Relaxed structures from a DFT study of the etch step CH3F(g) → CH3 (on 3 Mo) + F (on 3 Mo) (CH3F breaking its C-F bond) on bare Mo(110)

They can include metastable forms and reference structures, such as a clean host or a free molecule. Learned potentials proposed many of the starting structures, and made any amorphous part.

A slab (CFH3Mo64), relaxed in r2SCAN+rVV10 with the first 32 atoms held:
69
Lattice="10.8912 0 0 -3.6304 10.2683 0 0 0 22.5" pbc="T T F"
Mo 0.908 1.284 6
Mo 3.63 1.284 6
Mo 6.353 1.284 6
Mo 9.076 1.284 6
Mo 0 3.851 6
Mo 2.723 3.851 6
Mo 5.446 3.851 6
Mo 8.168 3.851 6
Mo -0.908 6.418 6
Mo 1.815 6.418 6
Mo 4.538 6.418 6
Mo 7.261 6.418 6
Mo -1.815 8.985 6
Mo 0.908 8.985 6
Mo 3.63 8.985 6
Mo 6.353 8.985 6
Mo 0 0 8.223
Mo 2.723 0 8.223
Mo 5.446 0 8.223
Mo 8.168 0 8.223
Mo -0.908 2.567 8.223
Mo 1.815 2.567 8.223
Mo 4.538 2.567 8.223
Mo 7.261 2.567 8.223
Mo -1.815 5.134 8.223
Mo 0.908 5.134 8.223
Mo 3.63 5.134 8.223
Mo 6.353 5.134 8.223
Mo -2.723 7.701 8.223
Mo 0 7.701 8.223
Mo 2.723 7.701 8.223
Mo 5.446 7.701 8.223
Mo 0.91 1.287 10.457
Mo 3.631 1.282 10.454
Mo 6.354 1.283 10.451
Mo 9.077 1.283 10.455
Mo 8.169 3.849 10.45
Mo -0.002 3.851 10.455
Mo 2.724 3.853 10.457
Mo 5.436 3.856 10.457
Mo -0.908 6.418 10.451
Mo 1.823 6.411 10.458
Mo 4.536 6.414 10.456
Mo 7.263 6.418 10.452
Mo -1.815 8.985 10.455
Mo 0.906 8.985 10.451
Mo 3.63 8.985 10.454
Mo 6.352 8.982 10.457
Mo 5.446 0.001 12.587
Mo 8.168 0.003 12.59
Mo 1.807 2.555 12.581
Mo 4.54 2.555 12.571
Mo 7.262 2.568 12.589
Mo 9.979 2.565 12.589
Mo -1.815 5.134 12.588
Mo 0.895 5.132 12.573
Mo 6.367 5.14 12.567
Mo -2.72 7.702 12.589
Mo 0 7.702 12.587
Mo 2.725 7.713 12.571
Mo 5.454 7.714 12.582
Mo -3.631 10.267 12.592
Mo -0.908 10.263 12.588
Mo 3.632 5.136 12.66
F 3.57 5.062 15.03
H 5.483 4.979 15.714
H 4.698 6.596 15.746
C 4.569 5.531 15.928
H 4.197 5.328 16.929
